Relaxed structures from a DFT study of interstitial H in amorphous In-Ga-Zn oxide (In:Ga:Zn = 2:3:1)

They can include metastable forms and reference structures, such as a clean host or a free molecule. Learned potentials proposed many of the starting structures, and made any amorphous part.

A periodic cell (Ga36HIn24O102Zn12, charge +1), relaxed in r2SCAN:
175
Lattice="13.1329 0 0 0 13.1329 0 0 0 13.1329" pbc="T T T"
O 3.876 1.999 0.3
O 9.607 3.762 0.309
O 12.504 9.052 0.422
Ga 5.064 9.301 0.369
Ga 9.982 1.908 0.482
Ga 3.992 12.344 0.49
O 0.436 0.047 0.625
In 7.47 3.715 0.58
In 7.558 7.189 0.582
O 10.313 11.559 0.656
Ga 7.118 0.039 0.856
Ga 12.818 1.666 0.88
O 11.83 5.323 0.902
O 3.642 5.165 0.992
In 8.305 10.334 1.001
O 8.239 1.523 1.206
Zn 2.727 6.843 1.181
In 12.578 7.255 1.24
O 2.048 10.634 1.313
O 4.87 10.967 1.29
O 0.814 3.011 1.418
O 6.587 8.899 1.379
O 9.344 6.706 1.593
O 11.186 1.027 1.691
O 3.83 8.41 1.655
Ga 10.046 4.966 1.759
O 5.843 3.221 1.878
O 3.336 0.045 1.989
Ga 4.408 1.647 2.031
O 7.531 11.864 2.122
O 1.029 6.26 2.219
O 6.168 6.351 2.173
Ga 11.08 12.274 2.172
In 1.338 12.367 2.342
O 5.949 0.662 2.434
Zn 13.078 4.486 2.467
O 8.351 4.27 2.564
Ga 2.906 9.727 2.655
O 9.361 9.806 2.726
O 12.551 11.285 2.748
In 4.601 4.722 2.806
Zn 5.388 8.011 2.93
Zn 9.868 8.016 3.033
In 7.249 2.262 3.2
O 3.543 2.798 3.196
O 11.878 8.03 3.238
In 5.659 11.7 3.168
O 11.153 4.791 3.304
O 1.449 8.836 3.474
O 0.934 0.851 3.637
In 7.545 5.882 3.726
O 9.935 12.389 3.654
Ga 1.862 2.397 3.816
Ga 1.693 7.008 3.801
Ga 12.852 9.693 3.786
O 4.243 10.14 3.832
O 3.405 6.322 3.852
O 0.934 3.915 4.069
Ga 8.81 10.861 4.111
O 8.912 2.114 4.347
O 1.962 11.568 4.268
O 5.818 4.892 4.471
Zn 11.85 6.512 4.508
O 8.854 7.282 4.486
O 6.993 10.641 4.524
Ga 10.005 0.743 4.703
O 5.781 7.819 4.828
In 10.209 3.781 4.935
O 4.714 12.576 4.868
O 6.139 2.343 5.04
O 11.416 1.994 5.089
O 0.586 6.475 5.133
Ga 3.503 11.23 5.309
Ga 1.511 13.077 5.316
H 12.565 0.734 5.375
O 8.325 4.693 5.522
O 12.64 10.059 5.528
O 2.453 1.669 5.611
In 4.572 6.193 5.637
Ga 6.024 9.469 5.603
In 4.548 1.282 5.685
Ga 1.037 4.784 5.68
O 9.668 10.511 5.711
O 12.929 0.074 6.018
Ga 6.716 3.823 6.024
O 11.076 5.537 5.957
Zn 9.279 6.351 6.143
In 11.461 11.49 6.341
O 10.203 0.098 6.445
O 4.411 10.041 6.436
O 2.702 4.54 6.492
Zn 8.864 9.181 6.68
O 2.492 12.193 6.748
Ga 11.175 1.668 6.93
O 0.136 3.689 6.892
O 5.679 5.028 6.998
O 3.514 7.189 7.117
Zn 1.856 2.743 7.228
O 7.005 9.329 7.17
O 10.349 3.322 7.28
O 7.403 2.62 7.479
O 9.46 7.645 7.498
Ga 3.651 8.918 7.633
O 4.707 1.255 7.759
In 11.94 4.937 7.858
Zn 1.356 11.103 7.889
O 0.509 6.327 8.006
O 1.894 9.288 8.054
Ga 8.836 3.439 8.306
In 2.578 5.687 8.287
O 12.546 11.538 8.274
O 11.812 1.29 8.529
O 8.288 5.139 8.617
O 1.427 1.528 8.724
Ga 6.164 1.891 8.699
Ga 0.792 7.992 8.721
In 6.249 5.545 8.889
Ga 6.609 9.03 8.931
Ga 0.05 0.116 8.96
Ga 9.019 6.787 9.047
In 3.344 0.324 9.076
O 4.753 8.953 9.136
O 10.811 5.924 9.243
O 2.459 3.853 9.344
O 7.18 7.355 9.443
O 5.866 3.548 9.502
O 12.492 8.715 9.585
O 1.685 12.25 9.603
O 4.323 5.84 9.678
O 4.633 11.913 9.805
O 7.001 0.673 9.917
O 9.276 2.671 9.926
O 1.947 7.068 10.021
O 7.558 10.21 10.025
Zn 12.171 10.656 10.044
Ga 1.105 2.837 10.137
Ga 4.149 3.74 10.13
O 12.497 3.568 10.154
Ga 11.451 7.34 10.22
O 4.194 1.775 10.443
O 9.721 7.918 10.396
In 11.193 1.868 10.497
O 12.413 0.181 10.692
In 3.913 7.772 10.65
Ga 8.07 1.75 10.971
Ga 8.954 9.454 11.015
Ga 3.668 10.875 10.962
In 6.423 11.844 10.96
O 2.628 9.418 11.142
O 10.379 10.686 11.077
Ga 1.103 6.475 11.54
O 12.373 6.518 11.563
O 1.478 1.957 11.693
O 0.043 10.952 11.73
In 1.034 12.925 11.767
O 9.586 1.047 11.894
O 4.206 4.127 11.903
O 5.198 10.169 11.853
O 1.189 4.721 12.022
Zn 9.71 12.269 12.012
Ga 5.073 1.776 12.056
O 6.819 2.479 12.099
In 12.202 4.435 12.161
O 2.931 12.11 12.165
O 4.79 7.387 12.467
O 7.838 11.97 12.532
O 11.733 2.428 12.656
O 6.822 5.468 12.744
O 8.541 8.867 12.698
O 5.555 0.055 12.768
Ga 4.966 5.556 12.791
In 1.284 9.625 12.766
Zn 11.572 10.479 12.82
O 1.544 7.519 12.959
In 2.409 3.413 13.097

A periodic cell (Ga36HIn24O102Zn12, charge +1), relaxed in HSE06:
175
Lattice="13.1329 0 0 0 13.1329 0 0 0 13.1329" pbc="T T T"
O 3.916 2.05 0.306
O 9.604 3.752 0.321
O 12.499 9.011 0.376
Ga 5.059 9.307 0.378
Ga 9.975 1.903 0.482
Ga 4.002 12.351 0.48
O 0.432 0.05 0.615
In 7.478 3.718 0.595
In 7.57 7.192 0.594
O 10.311 11.54 0.663
Ga 7.116 0.041 0.855
Ga 12.808 1.662 0.872
O 11.838 5.336 0.897
O 3.666 5.178 1.012
In 8.302 10.334 1.01
O 8.232 1.518 1.205
Zn 2.731 6.847 1.172
In 12.588 7.253 1.255
O 2.026 10.615 1.304
O 4.848 10.971 1.303
O 0.798 3.016 1.378
O 6.589 8.901 1.364
O 9.359 6.704 1.566
O 11.18 1.013 1.68
Ga 10.058 4.967 1.75
O 3.834 8.415 1.66
O 3.319 0.068 1.947
O 5.869 3.232 1.905
Ga 4.407 1.648 2.031
O 7.506 11.858 2.102
O 1.037 6.271 2.228
O 6.188 6.365 2.188
Ga 11.07 12.27 2.176
In 1.338 12.365 2.313
O 5.94 0.663 2.444
Zn 13.101 4.475 2.463
O 8.375 4.264 2.564
Ga 2.904 9.736 2.65
O 9.334 9.808 2.742
O 12.546 11.281 2.732
In 4.604 4.722 2.818
Zn 5.409 8.025 2.932
Zn 9.868 8.018 3.009
In 7.231 2.247 3.215
O 3.544 2.809 3.175
O 11.882 8.035 3.226
In 5.662 11.698 3.17
O 11.159 4.774 3.294
O 1.457 8.834 3.482
O 0.958 0.847 3.617
In 7.557 5.846 3.708
O 9.929 12.389 3.662
Ga 1.892 2.382 3.837
Ga 1.706 7.01 3.81
Ga 12.863 9.701 3.78
O 4.249 10.143 3.823
O 3.411 6.315 3.88
O 0.952 3.892 4.067
Ga 8.822 10.856 4.139
O 1.97 11.557 4.212
O 8.892 2.101 4.347
O 8.858 7.243 4.436
O 5.822 4.907 4.47
Zn 11.861 6.493 4.48
O 7 10.669 4.541
Ga 9.989 0.74 4.717
O 5.792 7.861 4.839
In 10.194 3.778 4.919
O 4.711 12.566 4.865
O 11.387 1.996 5.096
O 6.107 2.35 5.056
O 0.589 6.45 5.119
Ga 3.493 11.219 5.289
Ga 1.501 13.053 5.278
H 12.553 0.74 5.366
O 8.324 4.679 5.521
O 12.626 10.08 5.51
O 2.471 1.642 5.604
In 4.62 6.243 5.629
Ga 6.024 9.505 5.619
In 4.56 1.242 5.725
Ga 1.044 4.766 5.671
O 9.676 10.525 5.742
O 11.058 5.538 5.929
O 12.926 0.071 5.984
Ga 6.712 3.826 6.027
Zn 9.274 6.371 6.109
In 11.472 11.502 6.349
O 4.39 10.026 6.426
O 10.208 0.101 6.453
O 2.675 4.498 6.524
O 2.463 12.154 6.687
Zn 8.851 9.236 6.751
Ga 11.16 1.681 6.938
O 0.109 3.694 6.876
O 5.705 5.065 6.984
O 3.512 7.176 7.106
Zn 1.829 2.726 7.215
O 6.988 9.389 7.197
O 10.337 3.329 7.28
O 7.393 2.632 7.493
O 9.406 7.644 7.485
Ga 3.642 8.903 7.629
O 4.711 1.221 7.788
In 11.933 4.974 7.803
Zn 1.368 11.101 7.887
O 0.517 6.33 7.998
O 1.892 9.277 8.059
Ga 8.836 3.441 8.316
In 2.573 5.678 8.277
O 12.555 11.548 8.275
O 11.825 1.294 8.523
O 1.441 1.538 8.732
Ga 6.163 1.896 8.711
O 8.278 5.123 8.682
Ga 0.791 7.985 8.725
In 6.242 5.543 8.886
Ga 6.59 9.031 8.945
Ga 0.063 0.125 8.959
Ga 9.007 6.784 9.038
In 3.359 0.35 9.149
O 4.737 8.943 9.138
O 10.815 5.941 9.19
O 2.447 3.877 9.383
O 7.165 7.354 9.419
O 5.835 3.557 9.484
O 12.484 8.698 9.581
O 1.701 12.267 9.586
O 4.317 5.85 9.657
O 4.639 11.92 9.833
O 6.997 0.683 9.933
O 9.288 2.642 9.916
O 1.939 7.065 10.024
O 7.552 10.196 10.044
Zn 12.169 10.645 10.041
Ga 1.109 2.835 10.149
Ga 4.139 3.768 10.145
O 12.504 3.545 10.198
Ga 11.443 7.322 10.212
O 9.713 7.901 10.393
O 4.202 1.797 10.469
In 11.203 1.866 10.495
In 3.896 7.761 10.646
O 12.434 0.196 10.685
Ga 8.084 1.747 10.978
Ga 8.956 9.439 11.024
Ga 3.677 10.873 10.981
In 6.431 11.838 10.961
O 10.375 10.675 11.077
O 2.641 9.417 11.158
Ga 1.095 6.465 11.538
O 12.372 6.479 11.528
O 1.499 1.947 11.693
O 0.047 10.949 11.728
In 1.032 12.918 11.771
O 9.593 1.04 11.895
O 4.198 4.167 11.907
O 5.202 10.191 11.875
O 1.197 4.723 12.049
Zn 9.702 12.257 12.023
Ga 5.1 1.791 12.065
O 6.838 2.498 12.098
In 12.229 4.417 12.183
O 2.933 12.12 12.16
O 4.779 7.391 12.452
O 7.83 11.974 12.528
O 11.722 2.426 12.66
O 8.547 8.873 12.711
O 5.56 0.07 12.778
O 6.824 5.476 12.78
Ga 4.972 5.572 12.808
In 1.275 9.611 12.758
Zn 11.569 10.462 12.819
O 1.544 7.513 12.949
In 2.415 3.404 13.09

A periodic cell (Ga36HIn24O102Zn12, charge -1), relaxed in r2SCAN:
175
Lattice="13.1329 0 0 0 13.1329 0 0 0 13.1329" pbc="T T T"
In 2.435 3.419 0.062
O 9.548 3.729 0.264
Ga 5.024 9.314 0.339
O 3.861 1.933 0.352
O 12.518 9.079 0.446
Ga 9.988 1.896 0.478
In 7.542 7.163 0.549
In 7.425 3.667 0.582
O 10.315 11.538 0.607
Ga 3.982 12.36 0.557
O 0.492 0.066 0.689
Ga 7.125 0.007 0.89
Ga 12.843 1.679 0.916
O 11.729 5.411 0.857
In 8.252 10.284 0.891
O 3.65 5.151 0.998
O 8.257 1.472 1.215
Zn 2.713 6.814 1.198
In 12.566 7.278 1.285
O 6.556 8.866 1.304
O 4.808 10.933 1.331
O 1.964 10.686 1.391
O 0.816 3.024 1.526
O 11.193 1.001 1.668
Ga 10.02 4.874 1.728
O 3.801 8.422 1.655
O 9.184 6.589 1.784
O 5.819 3.179 1.906
O 3.381 0.012 2.125
Ga 4.44 1.655 2.085
O 6.158 6.314 2.123
O 7.467 11.767 2.109
Ga 11.053 12.261 2.12
O 0.995 6.237 2.231
O 5.982 0.654 2.479
In 1.321 12.406 2.482
O 8.292 4.148 2.557
Zn 12.993 4.491 2.579
Ga 2.873 9.723 2.642
O 9.248 9.709 2.597
In 4.619 4.718 2.828
O 12.503 11.319 2.843
Zn 5.344 7.929 2.884
O 11.102 4.376 3.136
Zn 9.867 7.999 3.125
In 7.317 2.227 3.24
O 3.53 2.81 3.217
O 11.838 8.039 3.205
In 5.507 11.765 3.188
O 1.387 8.863 3.443
O 9.796 12.387 3.471
In 7.604 5.864 3.634
O 0.877 0.912 3.737
Ga 12.758 9.673 3.711
Ga 1.825 2.462 3.824
O 3.424 6.367 3.761
Ga 1.694 7.033 3.766
O 4.023 10.31 3.906
Ga 8.623 10.891 3.865
O 0.992 4.026 4.121
O 8.914 1.954 4.458
O 5.86 4.972 4.466
O 6.824 10.685 4.45
Ga 10.123 0.615 4.635
O 8.713 7.378 4.57
O 1.692 11.672 4.564
O 5.609 7.91 4.777
In 10.284 3.676 4.907
O 4.603 12.702 4.887
O 11.46 1.934 4.968
O 6.142 2.419 5.036
O 0.769 6.636 5.255
Zn 12.1 7.448 5.319
O 8.423 4.661 5.406
O 9.427 10.327 5.41
Ga 3.375 11.399 5.407
Ga 1.337 0.127 5.5
O 12.266 9.462 5.487
Ga 5.858 9.551 5.549
O 2.45 1.799 5.631
In 4.515 1.418 5.696
Ga 1.231 4.907 5.706
In 4.539 6.202 5.655
O 11.258 5.768 5.855
Ga 6.794 3.873 6.008
Zn 9.371 6.235 6.091
Zn 8.598 8.824 6.165
O 10.605 12.929 6.229
O 2.935 4.807 6.391
O 4.344 10.186 6.476
Ga 11.492 1.441 6.75
In 11.032 10.876 6.651
O 0.149 0.734 6.777
O 0.324 3.855 6.933
O 2.556 12.399 6.925
O 5.814 5.103 6.977
O 6.909 9.235 7.05
Zn 1.426 2.356 7.23
O 10.52 3.369 7.151
O 3.65 7.25 7.229
O 7.532 2.665 7.44
O 9.479 7.641 7.355
O 4.811 1.315 7.749
In 11.983 5.024 7.735
Ga 3.709 8.985 7.668
O 0.585 6.397 8.036
O 1.952 9.345 8.082
Zn 1.532 11.215 8.12
Ga 9.023 3.446 8.236
H 10.478 10.238 8.182
In 2.662 5.684 8.311
O 12.763 11.569 8.357
O 8.384 5.14 8.532
O 11.453 1.25 8.55
Ga 6.301 1.918 8.645
Ga 13.007 0.242 8.772
Ga 0.909 8.034 8.795
Ga 6.672 9.026 8.844
In 6.335 5.534 8.896
Ga 9.094 6.816 8.929
In 3.461 0.328 9.021
O 1.427 1.451 8.963
O 10.884 5.954 9.166
O 4.828 9.02 9.153
O 2.497 3.882 9.42
O 7.263 7.364 9.386
O 5.921 3.538 9.492
O 4.419 5.838 9.734
O 12.594 8.729 9.652
O 4.758 11.947 9.817
O 2.113 12.056 9.839
O 7.084 0.702 9.87
O 9.307 2.781 9.948
O 7.589 10.184 9.992
Zn 12.182 10.681 10.006
Ga 4.207 3.724 10.149
O 2.043 7.071 10.065
O 12.562 3.559 10.22
Ga 11.525 7.338 10.178
Ga 1.178 2.854 10.252
O 9.791 7.909 10.32
O 4.187 1.77 10.478
In 11.207 1.912 10.525
O 12.518 0.268 10.626
In 3.991 7.855 10.662
Ga 8.095 1.797 10.937
Ga 8.995 9.418 10.94
Ga 3.515 11.027 10.863
In 6.427 11.758 10.985
O 10.389 10.679 11.071
O 2.647 9.442 11.182
O 12.433 6.512 11.523
Ga 1.16 6.507 11.576
O 0.042 10.997 11.732
O 1.481 2.004 11.838
O 5.13 10.178 11.84
In 1.061 12.962 11.768
O 9.602 1.052 11.874
O 4.267 4.053 11.944
Zn 9.709 12.271 11.98
Ga 5.061 1.75 12.086
O 6.821 2.433 12.106
O 1.241 4.763 12.119
In 12.255 4.459 12.191
O 2.911 12.114 12.283
O 4.793 7.366 12.485
O 7.844 11.938 12.527
O 8.554 8.788 12.619
O 11.746 2.457 12.708
O 6.828 5.433 12.721
O 5.564 0.038 12.836
Ga 4.969 5.538 12.776
In 1.294 9.681 12.783
Zn 11.566 10.449 12.768
O 1.546 7.562 13.004

A periodic cell (Ga36HIn24O102Zn12, charge -1), relaxed in HSE06:
175
Lattice="13.1329 0 0 0 13.1329 0 0 0 13.1329" pbc="T T T"
In 2.438 3.42 0.055
O 9.536 3.722 0.294
Ga 5.016 9.307 0.339
O 3.886 1.977 0.354
O 12.51 9.033 0.399
Ga 9.97 1.891 0.475
Ga 3.99 12.362 0.549
In 7.426 3.675 0.597
In 7.555 7.166 0.575
O 10.313 11.526 0.61
O 0.491 0.09 0.69
Ga 7.117 0.011 0.897
Ga 12.822 1.69 0.904
O 11.729 5.416 0.871
In 8.232 10.282 0.888
O 3.668 5.161 1.006
O 8.244 1.468 1.217
Zn 2.703 6.811 1.182
In 12.553 7.277 1.311
O 6.551 8.864 1.281
O 4.782 10.929 1.339
O 1.942 10.691 1.372
O 0.773 3.062 1.459
O 3.793 8.425 1.649
O 11.179 0.995 1.652
Ga 10.024 4.868 1.742
O 9.194 6.58 1.78
O 5.834 3.184 1.919
O 3.37 0.028 2.095
Ga 4.435 1.657 2.083
O 6.173 6.326 2.146
O 7.446 11.763 2.096
Ga 11.039 12.264 2.117
O 0.993 6.258 2.238
O 5.97 0.656 2.493
In 1.322 12.427 2.465
O 8.29 4.145 2.577
Zn 12.999 4.476 2.594
Ga 2.873 9.744 2.615
O 9.21 9.698 2.591
In 4.624 4.72 2.828
O 12.499 11.332 2.822
Zn 5.31 7.912 2.899
Zn 9.856 7.999 3.12
In 7.29 2.229 3.249
O 3.53 2.83 3.188
O 11.094 4.358 3.155
O 11.836 8.073 3.2
In 5.509 11.758 3.182
O 1.394 8.878 3.43
O 9.789 12.365 3.478
In 7.596 5.849 3.646
O 0.92 0.927 3.745
Ga 12.777 9.7 3.699
O 3.44 6.381 3.76
Ga 1.717 7.054 3.758
Ga 1.877 2.463 3.889
O 4.024 10.305 3.886
Ga 8.614 10.871 3.869
O 1.016 4.02 4.127
O 8.877 1.919 4.458
O 5.852 4.971 4.466
O 6.818 10.693 4.454
O 1.69 11.668 4.51
O 8.701 7.361 4.559
Ga 10.081 0.583 4.656
O 5.604 7.917 4.792
In 10.242 3.629 4.893
O 4.599 12.682 4.875
O 11.414 1.899 4.971
O 6.119 2.421 5.053
O 0.797 6.649 5.242
Zn 12.139 7.479 5.308
O 8.423 4.648 5.409
O 9.419 10.3 5.407
Ga 3.361 11.378 5.377
Ga 1.354 0.109 5.489
O 12.282 9.499 5.471
O 2.495 1.791 5.648
Ga 5.848 9.559 5.553
In 4.548 1.358 5.74
Ga 1.246 4.923 5.7
In 4.545 6.207 5.66
O 11.285 5.815 5.845
Ga 6.791 3.87 6.015
Zn 9.402 6.234 6.057
Zn 8.569 8.81 6.175
O 10.593 12.902 6.24
O 2.943 4.826 6.391
O 4.32 10.168 6.458
In 11.019 10.855 6.629
Ga 11.505 1.4 6.741
O 0.162 0.731 6.757
O 0.338 3.874 6.925
O 2.534 12.367 6.865
O 5.839 5.127 6.968
O 10.511 3.396 7.132
O 6.895 9.27 7.06
Zn 1.415 2.352 7.217
O 3.655 7.247 7.232
O 7.532 2.672 7.449
O 9.434 7.615 7.353
In 11.986 5.044 7.69
Ga 3.702 8.979 7.668
O 4.824 1.275 7.78
O 0.601 6.402 8.025
O 1.952 9.342 8.09
Zn 1.545 11.22 8.114
Ga 9.032 3.451 8.238
H 10.513 10.218 8.164
In 2.66 5.687 8.305
O 12.782 11.585 8.383
O 11.487 1.274 8.541
O 8.374 5.12 8.602
Ga 6.309 1.924 8.657
Ga 13.024 0.251 8.785
Ga 0.907 8.031 8.795
Ga 6.663 9.019 8.847
In 6.326 5.534 8.89
Ga 9.085 6.8 8.93
O 1.443 1.453 8.954
In 3.483 0.354 9.094
O 10.895 5.959 9.124
O 4.818 9.016 9.157
O 2.496 3.892 9.424
O 7.249 7.358 9.369
O 5.896 3.547 9.47
O 4.413 5.846 9.718
O 12.589 8.706 9.657
O 4.772 11.957 9.847
O 2.139 12.066 9.829
O 7.09 0.718 9.879
O 9.324 2.755 9.937
O 7.587 10.161 10.006
Zn 12.191 10.666 10.009
O 2.036 7.075 10.067
Ga 1.184 2.85 10.25
Ga 4.202 3.751 10.156
Ga 11.52 7.312 10.175
O 12.576 3.546 10.258
O 9.785 7.882 10.324
O 4.199 1.794 10.5
In 11.217 1.921 10.523
O 12.537 0.296 10.631
In 3.97 7.853 10.654
Ga 8.108 1.799 10.943
Ga 9 9.395 10.947
Ga 3.519 11.034 10.877
In 6.435 11.729 10.991
O 10.385 10.663 11.072
O 2.654 9.452 11.196
O 12.43 6.474 11.505
Ga 1.15 6.506 11.571
O 0.044 11.003 11.743
O 1.504 2.002 11.83
In 1.057 12.966 11.783
O 9.604 1.044 11.875
O 4.266 4.086 11.942
O 5.125 10.201 11.86
Zn 9.698 12.257 11.986
Ga 5.082 1.767 12.098
O 6.837 2.455 12.106
O 1.257 4.773 12.13
In 12.292 4.445 12.226
O 2.916 12.145 12.274
O 4.779 7.375 12.465
O 7.832 11.932 12.527
O 8.56 8.786 12.631
O 11.723 2.464 12.703
O 6.827 5.447 12.761
Ga 4.972 5.556 12.782
In 1.281 9.669 12.775
Zn 11.56 10.433 12.772
O 5.566 0.058 12.855
O 1.555 7.564 12.984

A periodic cell (Ga36HIn24O102Zn12, charge -1), relaxed in r2SCAN:
175
Lattice="13.1329 0 0 0 13.1329 0 0 0 13.1329" pbc="T T T"
In 2.351 3.423 0.12
O 9.507 3.756 0.257
O 3.814 1.953 0.356
Ga 9.92 1.936 0.462
Ga 5.046 9.586 0.46
Ga 4.01 12.55 0.47
In 7.417 3.735 0.592
In 7.463 7.231 0.631
O 12.562 9.128 0.647
O 10.322 11.507 0.603
O 11.527 5.506 0.67
O 0.381 13.129 0.67
Ga 12.795 1.658 0.784
Ga 7.093 0.036 0.899
Zn 3.039 6.988 0.873
O 3.623 5.132 0.965
In 8.292 10.321 1
O 8.212 1.517 1.209
In 12.647 7.168 1.196
O 6.563 8.994 1.345
O 2.084 10.715 1.27
O 4.98 11.234 1.286
O 0.712 2.978 1.451
O 11.145 1.034 1.624
O 3.831 8.602 1.591
Ga 9.98 4.944 1.698
O 9.098 6.637 1.845
O 5.772 3.222 1.871
O 3.353 0.103 2.057
Ga 4.417 1.71 2.1
O 0.915 5.935 2.143
Ga 10.937 12.351 2.07
O 6.094 6.434 2.179
O 7.58 11.878 2.17
In 1.445 12.439 2.352
O 5.959 0.694 2.486
O 8.235 4.233 2.555
Zn 12.998 4.321 2.67
Ga 2.798 9.813 2.744
O 9.342 9.777 2.715
In 4.584 4.742 2.818
O 12.422 11.258 2.88
Zn 5.203 8.026 2.99
O 11.094 4.403 3.067
O 11.82 7.842 3.1
Zn 9.876 7.991 3.137
O 1.386 8.589 3.116
In 7.269 2.299 3.221
O 3.469 2.809 3.227
In 5.655 11.765 3.229
Ga 1.695 6.786 3.567
Ga 12.851 9.355 3.562
O 9.928 12.412 3.6
In 7.556 5.966 3.683
O 3.486 6.398 3.705
O 4.337 10.095 3.803
H 12.461 11.659 3.789
O 0.988 0.647 3.927
O 1.915 11.085 3.965
Ga 1.92 2.256 4.115
Ga 8.776 10.899 4.052
O 0.936 3.772 4.209
O 8.917 2.089 4.367
O 5.857 4.928 4.451
O 8.732 7.46 4.631
O 6.974 10.723 4.564
Ga 10.074 0.759 4.689
O 4.536 12.627 4.827
In 10.292 3.78 4.882
O 5.706 7.85 4.86
O 11.457 2.027 5.007
O 6.155 2.364 5.063
O 0.785 6.479 5.105
Ga 3.306 11.293 5.231
Zn 12.139 7.293 5.268
O 12.377 9.255 5.333
O 8.415 4.717 5.429
Ga 5.883 9.548 5.548
Ga 0.613 12.753 5.514
O 9.662 10.433 5.612
In 4.559 1.31 5.748
Ga 1.228 4.791 5.699
In 4.539 6.192 5.662
O 2.623 1.944 5.809
O 11.219 5.694 5.875
Ga 6.795 3.862 5.987
Zn 9.351 6.304 6.128
In 11.534 11.265 6.096
O 10.355 0.022 6.348
Zn 8.709 8.963 6.311
O 2.938 4.86 6.359
O 4.303 10.176 6.414
O 2.115 12.098 6.487
Ga 11.359 1.584 6.841
O 0.033 0.821 6.871
O 0.369 3.844 7.042
O 5.814 5.088 6.959
O 6.947 9.33 7.083
Zn 1.411 2.241 7.243
O 10.495 3.377 7.208
O 3.679 7.25 7.265
O 7.528 2.649 7.448
O 9.504 7.676 7.436
Ga 3.686 9 7.645
O 4.825 1.143 7.803
In 11.984 4.995 7.785
O 0.537 6.43 7.979
O 1.926 9.331 8.07
Zn 1.419 11.177 8.057
Ga 8.986 3.452 8.279
In 2.599 5.683 8.268
O 12.596 11.532 8.317
O 8.351 5.151 8.549
O 11.338 1.23 8.635
Ga 6.293 1.882 8.639
Ga 12.9 0.235 8.773
Ga 0.859 8.043 8.77
In 6.301 5.531 8.872
Ga 6.655 9.057 8.863
O 1.39 1.4 9.038
Ga 9.053 6.814 8.976
In 3.449 0.371 9.21
O 10.854 5.945 9.189
O 4.801 9.055 9.152
O 5.869 3.518 9.431
O 2.442 3.889 9.414
O 7.211 7.373 9.389
O 12.52 8.76 9.574
O 4.385 5.801 9.72
O 2.1 11.976 9.732
O 4.754 11.935 9.836
O 7.072 0.705 9.905
O 9.276 2.823 9.997
O 2.013 7.072 10.025
O 7.572 10.185 10.047
Zn 12.187 10.702 10.049
Ga 4.165 3.755 10.092
O 12.516 3.555 10.196
Ga 11.492 7.36 10.157
Ga 1.139 2.861 10.279
O 9.751 7.901 10.37
O 4.147 1.818 10.506
O 12.456 0.173 10.639
In 11.164 1.893 10.565
In 3.969 7.838 10.621
Ga 3.515 10.985 10.853
Ga 8.067 1.825 10.958
Ga 8.955 9.404 11.019
In 6.419 11.813 11.017
O 10.383 10.646 11.104
O 2.631 9.419 11.193
Ga 1.169 6.466 11.534
O 12.457 6.557 11.472
O 0.048 10.932 11.745
In 1.026 12.916 11.747
O 9.548 1.028 11.888
O 1.384 1.972 11.872
O 4.304 3.953 11.916
O 5.113 10.187 11.865
O 1.209 4.711 12.04
Zn 9.678 12.247 11.979
Ga 5.05 1.942 12.103
O 6.823 2.567 12.08
In 12.18 4.491 12.13
O 2.952 12.224 12.182
O 4.527 7.199 12.472
O 11.666 2.466 12.648
O 7.823 11.923 12.575
Ga 4.965 5.44 12.728
O 6.809 5.507 12.745
O 8.584 8.812 12.718
O 5.602 0.185 12.767
In 1.302 9.631 12.818
Zn 11.565 10.358 12.787
O 1.472 7.497 13.018
